Relaxed structures: Fm-3m BaO(100) on P213 FeSi(100)

5 cells of BaO(100) on 4 of FeSi(100), with [031] along [010]; the film is strained by +0.9% and +0.9% in the plane and −0.3% along its normal. The learned potential PET-MAD placed the film on the substrate, for up to three pairs of terminations. DFT then relaxed up to 6 Å on each side of the interface, with the rest of the substrate held and the rest of the film rigid, and the same atoms of each slab alone.

The interface (35 Ba, 88 Fe, 35 O and 88 Si atoms), relaxed in r2SCAN+rVV10:
246
Lattice="8.7973 0 0 0 8.7973 0 0 0 56" pbc="T T F"
Si 3.885 1.784 6.974
Si 8.283 1.784 6.974
Fe 1.69 2.608 7.008
Fe 6.089 2.608 7.008
Si 3.885 6.183 6.974
Si 8.283 6.183 6.974
Fe 1.69 7.007 7.008
Fe 6.089 7.007 7.008
Si 1.798 0.404 7.641
Si 6.197 0.404 7.641
Si 1.798 4.802 7.641
Si 6.197 4.802 7.641
Fe 3.938 3.939 7.851
Fe 8.337 3.939 7.851
Fe 3.938 8.338 7.851
Fe 8.337 8.338 7.851
Fe 0.479 1.694 9.082
Fe 4.878 1.694 9.082
Si 2.604 2.604 9.119
Si 7.003 2.604 9.119
Fe 0.479 6.093 9.082
Fe 4.878 6.093 9.082
Si 2.604 7.003 9.119
Si 7.003 7.003 9.119
Si 0.401 3.992 9.945
Si 4.8 3.992 9.945
Si 0.401 8.391 9.945
Si 4.8 8.391 9.945
Fe 2.691 0.493 10.037
Fe 7.09 0.493 10.037
Fe 2.691 4.891 10.037
Fe 7.09 4.891 10.037
Fe 1.706 2.692 11.235
Fe 6.105 2.692 11.235
Fe 1.706 7.09 11.235
Fe 6.105 7.09 11.235
Si 3.991 1.797 11.332
Si 8.39 1.797 11.332
Si 3.991 6.195 11.332
Si 8.39 6.195 11.332
Si 1.798 0.401 12.128
Si 6.197 0.401 12.128
Si 1.798 4.8 12.128
Si 6.197 4.8 12.128
Fe 3.902 3.902 12.223
Fe 8.301 3.902 12.223
Fe 3.902 8.301 12.223
Fe 8.301 8.301 12.223
Fe 0.497 1.703 13.429
Fe 4.895 1.703 13.429
Fe 0.497 6.101 13.429
Fe 4.895 6.101 13.429
Si 2.601 2.601 13.525
Si 6.999 2.601 13.525
Si 2.601 6.999 13.525
Si 6.999 6.999 13.525
Si 0.401 3.997 14.327
Si 4.8 3.997 14.327
Si 0.401 8.396 14.327
Si 4.8 8.396 14.327
Fe 2.696 0.497 14.423
Fe 7.095 0.497 14.423
Fe 2.696 4.895 14.423
Fe 7.095 4.895 14.423
Fe 1.703 2.696 15.629
Fe 6.101 2.696 15.629
Fe 1.703 7.095 15.629
Fe 6.101 7.095 15.629
Si 3.997 1.798 15.724
Si 8.396 1.798 15.724
Si 3.997 6.197 15.724
Si 8.396 6.197 15.724
Si 1.798 0.401 16.527
Si 6.197 0.401 16.527
Si 1.798 4.8 16.527
Si 6.197 4.8 16.527
Fe 3.902 3.902 16.622
Fe 8.301 3.902 16.622
Fe 3.902 8.301 16.622
Fe 8.301 8.301 16.622
Fe 0.497 1.703 17.828
Fe 4.895 1.703 17.828
Fe 0.497 6.101 17.828
Fe 4.895 6.101 17.828
Si 2.601 2.601 17.923
Si 6.999 2.601 17.923
Si 2.601 6.999 17.923
Si 6.999 6.999 17.923
Si 0.401 3.997 18.726
Si 4.8 3.997 18.726
Si 0.401 8.396 18.726
Si 4.8 8.396 18.726
Fe 2.696 0.497 18.821
Fe 7.095 0.497 18.821
Fe 2.696 4.895 18.821
Fe 7.095 4.895 18.821
Fe 1.703 2.696 20.027
Fe 6.101 2.696 20.027
Fe 1.703 7.095 20.027
Fe 6.101 7.095 20.027
Si 3.997 1.798 20.123
Si 8.396 1.798 20.123
Si 3.997 6.197 20.123
Si 8.396 6.197 20.123
Si 1.798 0.401 20.925
Si 6.197 0.401 20.925
Si 1.798 4.8 20.925
Si 6.197 4.8 20.925
Fe 3.902 3.902 21.02
Fe 8.301 3.902 21.02
Fe 3.902 8.301 21.02
Fe 8.301 8.301 21.02
Fe 0.497 1.703 22.227
Fe 4.895 1.703 22.227
Fe 0.497 6.101 22.227
Fe 4.895 6.101 22.227
Si 2.601 2.601 22.322
Si 6.999 2.601 22.322
Si 2.601 6.999 22.322
Si 6.999 6.999 22.322
Si 0.401 3.997 23.125
Si 4.8 3.997 23.125
Si 0.401 8.396 23.125
Si 4.8 8.396 23.125
Fe 2.696 0.497 23.22
Fe 7.095 0.497 23.22
Fe 2.696 4.895 23.22
Fe 7.095 4.895 23.22
Fe 1.703 2.696 24.426
Fe 6.101 2.696 24.426
Fe 1.703 7.095 24.426
Fe 6.101 7.095 24.426
Si 3.997 1.798 24.521
Si 8.396 1.798 24.521
Si 3.997 6.197 24.521
Si 8.396 6.197 24.521
Si 1.777 0.404 25.326
Si 6.194 0.411 25.314
Si 1.791 4.798 25.328
Si 6.2 4.8 25.324
Fe 3.903 3.897 25.407
Fe 8.311 3.9 25.41
Fe 3.88 8.303 25.415
Fe 8.307 8.303 25.404
Fe 0.503 1.705 26.637
Fe 4.887 1.71 26.622
Fe 0.496 6.102 26.626
Fe 4.892 6.093 26.61
Si 2.607 2.607 26.74
Si 7.004 2.622 26.718
Si 7.019 7.001 26.707
Si 2.589 7.016 26.754
Si 4.877 8.369 27.434
Fe 7.091 0.515 27.542
Si 4.819 3.978 27.512
Si 0.419 8.402 27.529
Fe 2.697 0.479 27.633
Si 0.428 3.971 27.553
Fe 2.683 4.912 27.561
Fe 7.131 4.896 27.56
Fe 6.158 2.636 28.82
Fe 6.112 7.032 28.784
Fe 1.727 2.626 28.85
Fe 1.668 7.082 28.88
Si 8.415 1.794 29.036
Si 8.359 6.124 29.028
Si 4.014 1.808 29.063
Si 3.971 6.155 29.053
Si 5.988 0.421 29.549
Fe 3.764 8.367 29.464
Fe 3.95 3.962 29.633
Si 1.788 4.792 29.624
Si 6.098 4.802 29.55
Fe 8.183 8.33 29.601
Fe 8.318 4.008 30.083
Si 1.504 0.366 30.181
O 1.622 0.498 31.877
O 8.429 3.982 31.903
Ba 7.509 1.357 32.405
Ba 2.633 3.058 32.396
Ba 0.649 6.538 32.373
Ba 4.307 8.181 32.432
Ba 5.871 4.878 32.66
O 5.053 2.211 32.846
O 6.93 7.521 32.823
O 3.309 5.707 32.854
O 2.331 2.968 35.245
O 4.114 8.331 35.232
Ba 1.545 0.407 35.265
O 7.804 1.362 35.26
Ba 5.051 2.134 35.328
Ba 8.597 3.923 35.316
O 6.039 4.792 35.317
Ba 3.265 5.698 35.328
O 0.665 6.566 35.254
Ba 6.859 7.476 35.314
O 1.551 0.41 38.043
Ba 7.709 1.29 38.043
O 5.07 2.17 38.043
Ba 2.431 3.049 38.043
O 8.589 3.929 38.043
Ba 5.95 4.809 38.043
O 3.31 5.688 38.043
Ba 0.671 6.568 38.043
O 6.829 7.448 38.043
Ba 4.19 8.328 38.043
Ba 1.551 0.41 40.792
O 7.709 1.29 40.792
Ba 5.07 2.17 40.792
O 2.431 3.049 40.792
Ba 8.589 3.929 40.792
O 5.95 4.809 40.792
Ba 3.31 5.688 40.792
O 0.671 6.568 40.792
Ba 6.829 7.448 40.792
O 4.19 8.328 40.792
O 1.551 0.41 43.542
Ba 7.709 1.29 43.542
O 5.07 2.17 43.542
Ba 2.431 3.049 43.542
O 8.589 3.929 43.542
Ba 5.95 4.809 43.542
O 3.31 5.688 43.542
Ba 0.671 6.568 43.542
O 6.829 7.448 43.542
Ba 4.19 8.328 43.542
Ba 1.553 0.413 46.306
Ba 5.072 2.173 46.306
Ba 8.591 3.932 46.306
Ba 3.313 5.691 46.306
Ba 6.832 7.451 46.306
O 7.696 1.29 46.363
O 2.418 3.05 46.363
O 5.937 4.809 46.363
O 0.658 6.568 46.363
O 4.177 8.328 46.363
O 1.545 0.396 48.886
O 5.064 2.156 48.886
O 8.583 3.915 48.886
O 3.305 5.675 48.886
O 6.824 7.434 48.886
Ba 7.707 1.286 49.015
Ba 2.429 3.046 49.015
Ba 5.948 4.805 49.015
Ba 0.67 6.565 49.015
Ba 4.189 8.324 49.015

The strained slab of Fm-3m BaO(100) alone (35 Ba and 35 O atoms), relaxed in r2SCAN+rVV10:
70
Lattice="8.7973 0 0 0 8.7973 0 0 0 30.24" pbc="T T F"
Ba 7.718 1.278 6.905
Ba 2.44 3.039 6.905
Ba 5.958 4.797 6.906
Ba 0.68 6.557 6.905
Ba 4.198 8.316 6.905
O 1.564 0.376 7.037
O 5.082 2.138 7.036
O 8.602 3.895 7.036
O 3.322 5.657 7.036
O 6.842 7.415 7.036
O 7.718 1.276 9.535
O 2.44 3.034 9.536
O 5.959 4.795 9.535
O 0.681 6.554 9.536
O 4.201 8.313 9.536
Ba 1.56 0.399 9.611
Ba 5.08 2.158 9.612
Ba 8.598 3.917 9.612
Ba 3.319 5.678 9.613
Ba 6.838 7.437 9.613
O 1.562 0.398 12.376
Ba 7.721 1.278 12.376
O 5.081 2.158 12.376
Ba 2.442 3.038 12.376
O 8.6 3.917 12.376
Ba 5.961 4.797 12.376
O 3.322 5.677 12.376
Ba 0.683 6.557 12.376
O 6.841 7.436 12.376
Ba 4.202 8.316 12.376
Ba 1.562 0.398 15.125
O 7.721 1.278 15.125
Ba 5.081 2.158 15.125
O 2.442 3.038 15.125
Ba 8.6 3.917 15.125
O 5.961 4.797 15.125
Ba 3.322 5.677 15.125
O 0.683 6.557 15.125
Ba 6.841 7.436 15.125
O 4.202 8.316 15.125
O 1.562 0.398 17.875
Ba 7.721 1.278 17.875
O 5.081 2.158 17.875
Ba 2.442 3.038 17.875
O 8.6 3.917 17.875
Ba 5.961 4.797 17.875
O 3.322 5.677 17.875
Ba 0.683 6.557 17.875
O 6.841 7.436 17.875
Ba 4.202 8.316 17.875
Ba 1.565 0.402 20.639
Ba 5.084 2.161 20.639
Ba 8.602 3.921 20.639
Ba 3.324 5.68 20.639
Ba 6.843 7.439 20.639
O 7.708 1.278 20.696
O 2.429 3.038 20.696
O 5.948 4.797 20.696
O 0.67 6.557 20.696
O 4.189 8.316 20.696
O 1.557 0.385 23.219
O 5.076 2.144 23.219
O 8.595 3.904 23.219
O 3.316 5.663 23.219
O 6.835 7.423 23.219
Ba 7.719 1.275 23.348
Ba 2.44 3.034 23.348
Ba 5.959 4.793 23.348
Ba 0.681 6.553 23.348
Ba 4.2 8.312 23.348
